Relaxed surfaces of Sr4HfTi3O12 (I41/a)

Miller indices refer to the conventional cell with roughly a = 11.1 Å, c = 15.9 Å. A slab's termination, or an adsorbate's site, needn't be the most stable one. Unless it was free, the lattice is the bulk crystal's, which may come from another functional.

A (100) slab (8 Hf, 96 O, 32 Sr and 24 Ti atoms), relaxed in r2SCAN with the first 64 atoms held:
160
Lattice="11.1469 0 0 0 15.916 0 0 0 26.2678" pbc="T T F"
Hf 0 0 11.742
Hf 5.573 0 11.742
Sr 8.36 1.989 11.742
O 0.001 2.057 11.738
Sr 2.787 2.073 11.742
O 5.572 2.057 11.746
Ti 0.019 4 11.728
O 0.013 5.985 11.735
Sr 2.787 5.968 11.742
O 5.56 5.985 11.749
Sr 8.36 6.052 11.742
Ti 0 7.958 11.742
Ti 5.573 7.958 11.742
Sr 2.787 9.864 11.742
O 5.587 9.931 11.735
Sr 8.36 9.947 11.742
O 11.134 9.931 11.749
Ti 5.592 11.916 11.728
Sr 8.36 13.843 11.742
O -0.001 13.859 11.746
Sr 2.787 13.926 11.742
O 5.574 13.859 11.738
Ti 5.555 4 11.756
Ti 11.128 11.916 11.756
O 9.609 4.01 12.889
O 4.036 11.906 12.889
O 1.64 0.031 12.991
O 4.008 3.999 12.994
O 1.535 7.938 12.963
O 7.108 7.978 12.963
O 9.581 11.917 12.994
O 7.214 15.885 12.991
O 1.255 3.98 13.277
O 6.712 3.988 13.308
O 4.322 7.957 13.273
O 9.896 7.959 13.273
O 1.139 11.928 13.308
O 6.829 11.936 13.277
O 4.353 0.009 13.39
O 9.927 15.907 13.39
Ti 2.8 0.021 14.548
O 8.364 1.922 14.53
O 2.794 2.006 14.542
Ti 2.787 3.979 14.529
Hf 8.36 3.979 14.529
Sr 0.045 5.965 14.465
O 2.78 5.952 14.516
Sr 5.51 5.972 14.484
O 8.356 6.036 14.528
Ti 2.773 7.937 14.51
Ti 8.346 7.979 14.51
O 2.783 9.88 14.528
Sr 11.084 9.944 14.484
Sr 5.618 9.951 14.465
O 8.353 9.964 14.516
Hf 2.787 11.937 14.529
Ti 8.36 11.937 14.529
O 8.367 13.91 14.542
O 2.791 13.994 14.53
Ti 8.374 15.895 14.548
Sr 0.063 1.986 14.574
Sr 5.529 1.993 14.592
Sr 5.637 13.93 14.574
Sr 11.102 13.923 14.592
O 4.34 0.024 7.949
O 6.559 3.989 7.916
O 0.985 11.927 7.916
O 9.913 15.892 7.949
O 1.155 3.998 7.965
O 4.431 7.937 7.968
O 10.004 7.979 7.968
O 6.729 11.918 7.965
Sr 0 1.98 8.872
Sr 5.486 2.029 8.884
O 8.344 6.057 8.943
O 2.77 9.859 8.943
Sr 5.574 13.936 8.872
Sr 11.059 13.887 8.884
Ti 2.968 0.022 9.042
O 8.368 1.94 8.975
O 2.773 2.032 8.996
Ti 2.536 3.99 9.044
Hf 8.156 3.996 8.975
Sr 0.049 6.017 8.984
O 2.771 5.973 8.984
Sr 5.541 5.963 8.982
Ti 3.045 7.93 9.031
Ti 8.618 7.986 9.031
Sr 5.622 9.899 8.984
O 8.344 9.943 8.984
Sr 11.115 9.953 8.982
Hf 2.583 11.92 8.975
Ti 8.109 11.926 9.044
O 8.347 13.884 8.996
O 2.794 13.976 8.975
Ti 8.541 15.894 9.042
O 1.088 0.002 9.961
O 6.661 15.914 9.961
O 10.076 4 10.075
O 4.502 11.916 10.075
O 4.408 3.997 10.167
O 1.132 7.963 10.159
O 6.705 7.952 10.159
O 9.981 11.919 10.167
O 3.83 0.022 10.65
O 1.632 4.013 10.623
O 3.955 7.947 10.614
O 9.528 7.969 10.614
O 7.206 11.903 10.623
O 9.404 15.893 10.65
O 7.208 4.017 10.672
O 1.634 11.899 10.672
O 1.155 0.002 15.646
O 4.42 3.998 15.649
O 10.086 3.994 15.637
O 1.153 7.942 15.608
O 6.727 7.974 15.608
O 4.512 11.922 15.637
O 9.994 11.918 15.649
O 6.729 15.914 15.646
O 1.686 3.962 16.134
O 3.917 7.938 16.112
O 9.49 7.978 16.112
O 7.259 11.954 16.134
O 3.902 0.009 16.187
O 9.476 15.907 16.187
O 7.227 3.949 16.276
O 1.654 11.966 16.276
Ti 5.802 0.006 17.217
Ti 10.939 3.942 17.246
Ti 5.337 3.952 17.232
Ti 5.365 11.974 17.246
Ti 10.91 11.964 17.232
Ti 0.229 15.91 17.217
O 0.019 1.98 17.259
Sr 2.784 1.978 17.323
O 5.554 1.963 17.26
Sr 2.812 5.927 17.311
O 5.58 5.903 17.35
Hf 0.216 7.955 17.312
Hf 5.79 7.961 17.312
O 0.006 10.013 17.35
Sr 8.386 9.989 17.311
O 5.592 13.936 17.259
Sr 8.357 13.938 17.323
O 11.128 13.953 17.26
Sr 8.355 1.953 17.367
O 0.036 5.89 17.364
Sr 8.386 5.944 17.357
Sr 2.813 9.972 17.357
O 5.609 10.026 17.364
Sr 2.782 13.963 17.367
O 1.588 0.003 18.322
O 3.957 3.931 18.316
O 9.547 3.927 18.301
O 1.839 7.959 18.337
O 7.413 7.957 18.337
O 3.974 11.989 18.301
O 9.53 11.985 18.316
O 7.162 15.913 18.322

A (001) slab (8 Hf, 96 O, 32 Sr and 24 Ti atoms), relaxed in r2SCAN with the first 80 atoms held:
160
Lattice="11.1469 0 0 0 11.1469 0 0 0 29.4416" pbc="T T F"
O 5.567 0.013 11.747
O 5.58 5.56 11.747
O 2.788 8.364 11.696
Sr 5.573 8.36 11.679
O 8.359 8.356 11.696
Sr 8.297 0.045 11.766
O 11.143 0.001 11.83
Sr 2.832 0.063 11.759
Sr 0 2.787 11.846
O 2.8 2.794 11.779
Sr 5.573 2.787 11.763
O 8.347 2.78 11.779
Sr 2.85 5.529 11.766
Sr 8.315 5.51 11.759
O 0.004 5.572 11.83
Sr 0 8.36 11.763
Ti 5.56 0.019 13.732
O 4.321 1.566 13.733
O 6.826 4.008 13.733
Ti 5.587 5.555 13.732
O 7.14 6.712 13.743
O 4.427 7.111 13.721
O 6.72 9.609 13.721
O 4.007 10.008 13.743
Ti 11.133 0.019 13.773
O 1.535 1.255 13.753
O 7.109 1.255 13.751
O 9.895 1.566 13.772
Ti 2.787 2.787 13.752
Ti 8.36 2.787 13.752
O 1.252 4.008 13.772
O 4.038 4.318 13.751
O 9.612 4.318 13.753
Ti 0.014 5.555 13.773
O 1.566 6.712 13.761
O 10 7.111 13.784
Hf 2.787 8.36 13.752
Hf 8.36 8.36 13.752
O 1.147 9.609 13.784
O 9.581 10.008 13.761
Sr 2.723 0.045 15.738
O 5.57 0.001 15.675
Sr 8.405 0.063 15.745
Sr 0 2.787 15.742
O 2.774 2.78 15.726
Sr 5.573 2.787 15.658
O 8.373 2.794 15.726
Sr 2.742 5.51 15.745
Sr 8.424 5.529 15.738
O 5.577 5.572 15.675
Sr 5.573 8.36 15.742
O 11.14 0.013 15.758
O 0.007 5.56 15.758
Sr 0 8.36 15.825
O 2.786 8.356 15.809
O 8.361 8.364 15.809
Ti 0 0 17.731
Hf 5.573 0 17.731
O 3.925 1.22 17.722
O 9.616 1.251 17.73
O 1.221 1.535 17.712
O 6.822 1.64 17.7
Ti 2.768 2.773 17.711
Ti 8.379 2.8 17.711
O 4.325 3.933 17.7
O 9.926 4.039 17.712
O 1.531 4.322 17.73
O 7.222 4.353 17.722
Ti 0 5.573 17.731
Hf 5.573 5.573 17.731
O 3.925 6.794 17.74
O 9.616 6.825 17.732
O 1.531 9.896 17.732
O 7.222 9.927 17.74
O 1.221 7.108 17.751
O 6.822 7.214 17.763
Ti 2.768 8.346 17.752
Ti 8.379 8.374 17.752
O 4.325 9.507 17.763
O 9.926 9.612 17.751
O 0.004 0.045 7.678
O 11.142 5.528 7.678
O 5.576 0.032 7.817
O 2.847 2.785 7.823
O 8.3 2.789 7.823
O 5.571 5.542 7.817
O 2.858 8.353 7.785
O 8.289 8.367 7.785
Sr 0 2.787 7.907
Sr 0 8.36 7.884
Sr 2.878 0.015 7.953
Sr 8.269 0.012 7.955
Sr 5.573 2.787 8.017
Sr 2.878 5.561 7.955
Sr 8.269 5.559 7.953
Sr 5.573 8.36 7.987
Hf -0.001 0.007 9.721
Ti 5.575 0.003 9.747
Ti 2.81 2.798 9.726
Ti 8.337 2.775 9.726
Hf 0.001 5.567 9.721
Ti 5.572 5.57 9.747
O 9.507 6.795 9.725
O 1.24 7.214 9.713
Ti 8.341 8.347 9.693
Ti 2.806 8.373 9.693
O 9.907 9.507 9.713
O 1.64 9.925 9.725
O 9.497 1.221 9.758
O 4.044 1.259 9.78
O 6.805 1.527 9.789
O 1.251 1.642 9.77
O 9.896 3.932 9.77
O 4.342 4.047 9.789
O 7.103 4.315 9.78
O 1.65 4.353 9.758
O 4.053 6.827 9.765
O 6.8 7.096 9.751
O 4.346 9.625 9.751
O 7.094 9.894 9.765
O 2.78 2.783 19.727
O 8.367 2.791 19.727
O 11.136 5.576 19.708
O 2.771 8.354 19.725
O 8.376 8.366 19.725
O 0.011 11.145 19.708
O 5.583 0.011 19.781
Sr 0 2.787 19.788
O 5.564 5.562 19.781
Sr 0 8.36 19.818
Sr 5.573 2.787 19.906
Sr 2.758 5.594 19.86
Sr 8.382 5.595 19.857
Sr 5.573 8.36 19.914
Sr 2.765 11.125 19.857
Sr 8.389 11.126 19.86
Ti 0.003 5.617 21.55
Ti 11.144 11.103 21.55
Ti 5.564 5.617 21.614
O 1.403 6.97 21.636
O 6.988 6.981 21.65
O 9.761 7.008 21.636
Ti 2.772 8.368 21.558
Ti 8.375 8.353 21.558
O 1.386 9.713 21.636
O 4.159 9.74 21.65
O 9.744 9.75 21.636
Ti 5.583 11.104 21.614
O 1.361 1.303 21.702
O 4.237 1.342 21.723
O 6.939 1.318 21.729
O 9.821 1.338 21.684
Hf 2.774 2.781 21.703
Hf 8.373 2.792 21.703
O 1.326 4.236 21.684
O 6.91 4.232 21.723
O 4.208 4.255 21.729
O 9.785 4.271 21.702
O 4.185 6.997 21.661
O 6.961 9.723 21.661

A (110) slab (8 Hf, 96 O, 32 Sr and 24 Ti atoms), relaxed in r2SCAN with the first 75 atoms held:
160
Lattice="11.2007 0 0 -0.1073 11.2002 0 0 0 29.5726" pbc="T T F"
O 7.017 1.402 11.722
O 6.936 7.002 11.746
Ti 5.631 0.002 11.94
Ti 11.184 0.012 11.92
O 4.237 1.355 11.946
O 9.773 1.408 11.929
Hf 2.773 2.8 11.943
Ti 8.374 2.8 11.943
O 1.31 4.245 11.941
Ti 11.116 5.598 11.947
O 4.179 6.951 11.947
O 9.712 7.001 11.948
Hf 2.72 8.4 11.943
Ti 8.32 8.4 11.943
O 1.26 9.849 11.94
O 6.928 9.799 11.939
O 6.975 4.192 11.958
Ti 5.564 5.588 11.966
O 9.704 9.799 12.141
O 4.207 4.235 12.246
O 9.731 4.198 12.165
O 4.179 9.829 12.22
Sr 8.412 0.007 13.837
O 0.172 0.219 13.842
Sr 2.8 0 13.914
O 5.82 0.209 13.856
O 8.234 2.66 13.911
Sr 5.63 2.852 13.927
Sr 11.114 2.859 13.914
Sr 8.347 5.6 13.914
O 0.085 5.741 13.917
O 5.717 5.744 13.936
O 8.178 8.229 13.892
Sr 5.579 8.341 13.914
Sr 11.069 8.343 13.901
O 2.556 2.626 13.986
Sr 2.74 5.588 13.991
O 2.513 8.179 13.972
O 4.078 9.727 15.608
O 9.672 9.753 15.582
O 4.161 4.203 15.687
O 9.762 4.23 15.663
Hf 0 0 15.885
Hf 5.6 0 15.885
O 4.138 1.446 15.888
O 9.742 1.45 15.887
Ti 2.761 2.817 15.908
Ti 8.375 2.831 15.881
O 1.351 4.215 15.899
O 6.959 4.222 15.88
Ti -0.054 5.6 15.885
Ti 5.547 5.6 15.885
O 4.135 6.979 15.889
O 9.742 6.986 15.87
Ti 2.718 8.369 15.888
Ti 8.332 8.383 15.862
O 1.351 9.75 15.882
O 6.956 9.754 15.881
O 1.331 6.971 16.106
O 6.932 6.998 16.082
O 1.421 1.447 16.187
O 7.016 1.473 16.161
O 8.58 3.021 17.797
O 5.377 5.456 17.833
Sr 8.354 5.612 17.779
Sr 5.463 8.348 17.842
O 8.537 8.575 17.783
Sr 8.401 0 17.855
Sr 0.024 2.857 17.868
Sr 5.514 2.859 17.855
O 2.916 2.971 17.877
O 11.008 5.459 17.852
Sr 2.747 5.6 17.855
Sr -0.021 8.341 17.855
O 2.859 8.54 17.858
O 4.122 4.078 7.696
O 9.721 4.056 7.756
O 4.144 9.785 7.858
O 9.73 9.77 7.895
O 1.406 4.118 8.042
O 7.003 4.103 8.046
Hf 5.517 5.593 8.005
Hf 11.093 5.596 8
O 4.076 7.012 8.028
O 9.663 7.017 8.033
Ti 5.563 0.017 8.144
Ti 11.139 0.023 8.138
O 4.218 1.329 8.086
O 9.8 1.325 8.093
Ti 2.793 2.84 8.084
Ti 8.375 2.823 8.135
O 1.356 7.029 8.144
Ti 2.739 8.51 8.086
Ti 8.331 8.499 8.141
O 1.342 9.782 8.054
O 6.94 9.779 8.085
O 6.991 1.347 8.171
O 1.378 1.357 8.162
O 6.963 7.026 8.154
Sr 2.772 0.019 9.784
Sr 11.153 2.77 9.832
Sr 2.711 5.651 9.817
Sr 5.556 8.414 9.816
Sr 11.101 8.418 9.803
Sr 8.38 0.009 9.872
Sr 5.623 2.755 9.852
O 2.986 2.983 9.901
Sr 8.317 5.646 9.908
O 2.897 8.574 9.914
O 8.517 2.938 9.966
O 5.392 5.402 9.967
O 10.944 5.41 9.952
O 8.453 8.529 9.984
O 5.379 11.047 9.973
O 10.941 11.038 9.955
O 1.336 1.368 11.618
O 1.255 6.962 11.653
O 5.298 10.998 17.912
O 10.919 10.998 17.949
Sr 2.675 11.186 17.867
O 6.941 1.36 19.621
O 6.891 6.96 19.607
O 1.412 1.413 19.664
O 1.364 7.006 19.661
O 4.173 1.408 19.799
Ti 2.784 2.8 19.835
O 1.374 4.191 19.822
O 6.911 4.252 19.821
Ti 5.506 5.598 19.839
O 4.133 7.01 19.785
O 9.839 1.369 19.918
Hf 8.38 2.819 19.885
Ti -0.019 5.592 19.927
O 9.81 6.979 19.896
Ti 2.736 8.407 19.86
Hf 8.332 8.407 19.9
O 1.328 9.784 19.861
O 6.874 9.855 19.863
Ti 5.449 11.193 19.868
O 4.157 4.202 19.954
O 4.091 9.793 20.012
Ti -0.088 11.182 19.956
O 9.822 4.245 20.145
O 9.752 9.845 20.224
Sr 2.808 0.068 21.571
Sr 0.155 2.744 21.604
Sr 5.527 2.763 21.593
Sr 2.761 5.631 21.552
Sr 8.187 5.653 21.641
Sr 0.104 8.314 21.615
Sr 5.483 8.328 21.602
Sr 8.231 0.096 21.66
O 5.588 5.727 21.744
O 0.293 0.181 21.814
O 5.641 0.154 21.773
O 2.719 2.712 21.759
O 0.223 5.746 21.787
O 2.662 8.241 21.766
O 8.088 2.645 21.9
O 8.034 8.161 21.901

A (101) slab (8 Hf, 96 O, 32 Sr and 24 Ti atoms), relaxed in r2SCAN with the first 96 atoms held:
160
Lattice="11.1469 0 0 -5.5735 9.7156 0 0 0 33.5941" pbc="T T F"
O 6.794 0.938 12.089
O 1.22 0.953 12.099
O -1.538 5.773 12.083
O 4.008 5.722 12.176
O 2.78 3.249 12.301
O 8.356 3.174 12.264
Sr 0.045 3.268 12.253
Sr 5.51 3.251 12.264
O 0.001 8.033 12.261
Sr 2.787 8.017 12.255
O 5.572 8.029 12.268
Sr -2.787 8.086 12.303
O 3.933 0.742 12.439
O 9.507 0.691 12.403
O 1.255 5.575 12.419
O 6.712 5.551 12.439
Hf 0 0 13.444
Hf 5.573 0 13.444
Hf -2.787 4.858 13.444
Ti 2.787 4.858 13.444
O -1.139 4.165 14.449
O 1.64 8.974 14.449
O 4.318 4.141 14.47
O -3.933 9.025 14.485
Sr 8.36 1.63 14.585
O 0.001 1.687 14.621
Sr 2.787 1.698 14.634
O 5.572 1.682 14.627
Sr 5.529 6.448 14.635
O -2.783 6.542 14.625
Sr 0.063 6.465 14.624
O 2.794 6.467 14.587
O 1.566 3.994 14.712
O 7.111 3.943 14.806
O -1.22 8.777 14.799
O 4.353 8.763 14.789
Ti 0.019 3.284 15.727
Ti 5.555 3.268 15.75
Ti 2.8 8.089 15.73
Ti -2.773 8.123 15.754
O 9.609 2.627 16.684
O 4.008 2.557 16.764
O 1.251 7.396 16.755
O 6.825 7.397 16.756
O 2.791 9.691 16.83
Sr 0.063 0.002 16.903
O 2.794 0.037 16.888
O 0.013 4.906 16.872
Sr 2.787 4.889 16.868
O 5.56 4.898 16.883
Sr -2.787 4.957 16.916
Sr -0.045 9.713 16.922
O 1.255 2.379 16.985
O 6.712 2.368 17.015
O -1.535 7.235 17.021
O 4.039 7.203 16.998
Ti 2.787 1.661 18.009
Hf 8.36 1.661 18.009
Ti 0 6.518 18.009
Ti 5.573 6.518 18.009
O 4.318 0.942 19.034
O 10.008 0.953 19.004
O 1.535 5.802 18.998
O 7.108 5.834 19.021
Sr 0.045 3.324 19.097
O 2.78 3.284 19.131
Sr 5.51 3.319 19.116
O -0.013 8.131 19.147
Sr 2.787 8.079 19.103
O 5.587 8.139 19.136
O 8.356 3.346 19.188
Sr -2.787 8.148 19.151
O 7.111 0.694 19.335
O 1.566 0.764 19.255
O -1.251 5.641 19.264
O 4.322 5.639 19.263
Ti 5.555 0.037 20.291
Ti 0.019 0.053 20.269
Ti -2.8 4.947 20.288
Ti 2.773 4.914 20.265
O 1.22 4.259 21.219
O 6.794 4.274 21.23
O 4.036 9.094 21.213
O -1.566 9.043 21.306
O 0.001 1.639 21.391
Sr 2.787 1.623 21.385
O 5.572 1.634 21.398
Sr 8.36 1.691 21.433
O 2.783 6.495 21.394
O -2.794 6.57 21.432
Sr -0.063 6.572 21.395
Sr 5.618 6.589 21.383
O 3.933 4.012 21.534
O -4.318 8.896 21.549
O -1.64 4.063 21.57
O 1.139 8.872 21.57
O -2.136 7.559 7.241
O 0.454 2.683 7.462
O 2.815 7.019 7.626
O 5.618 2.148 7.652
Sr -0.039 6.791 7.701
Sr 7.908 1.661 7.797
Sr 2.646 2.021 7.777
Sr 5.075 6.501 7.803
O -4.841 8.656 8.026
O -1.971 3.878 8.07
O 3.868 4.153 8.128
O 1.101 9.02 8.111
Ti -0.412 3.401 8.816
Hf -3.088 8.21 8.759
Ti 5.255 3.313 8.95
Ti 2.471 8.176 8.938
O 2.86 0.257 9.689
O 0.056 5.043 9.724
O 8.56 0.138 9.804
O 5.75 4.975 9.844
O 7.104 2.538 9.921
O -1.236 7.482 9.923
Sr 11.025 0.033 10.047
Sr 5.421 0.134 10.043
O 1.567 2.656 9.982
O 4.282 7.365 9.971
Sr 8.23 4.833 10.109
Sr 2.629 4.965 10.124
O -1.198 2.351 10.183
O 4.318 2.415 10.232
O -3.983 7.14 10.232
O 1.511 7.258 10.194
Ti 8.31 1.643 11.1
Ti 2.664 1.736 11.123
Ti 5.522 6.492 11.121
Ti -0.118 6.552 11.077
Ti -2.881 8.208 22.528
Hf 0.019 3.249 22.585
Hf 2.813 8.244 22.617
Hf 5.56 3.357 22.735
Sr 5.457 0.03 23.529
O 1.76 2.755 23.539
O -1.218 7.514 23.527
O 4.46 7.545 23.515
O 2.845 0.088 23.614
O 8.052 0.278 23.615
Sr 2.758 5.041 23.552
Sr -2.64 5.04 23.655
O 0.003 5.026 23.658
O 7.221 2.88 23.835
O -3.91 7.148 23.788
O 5.339 5.039 23.902
O -1.221 2.446 23.958
O 4.409 2.27 24.083
O 1.66 7.277 24.054
Ti 2.698 1.598 24.601
Ti -0.019 6.606 24.632
Ti 5.657 6.807 24.622
Ti 8.481 1.691 24.689
O 1.93 1.301 26.123
O -0.582 6.389 26.184
O 5.515 7.544 26.182
O 8.902 1.193 26.29
Sr 11.041 0.161 26.639
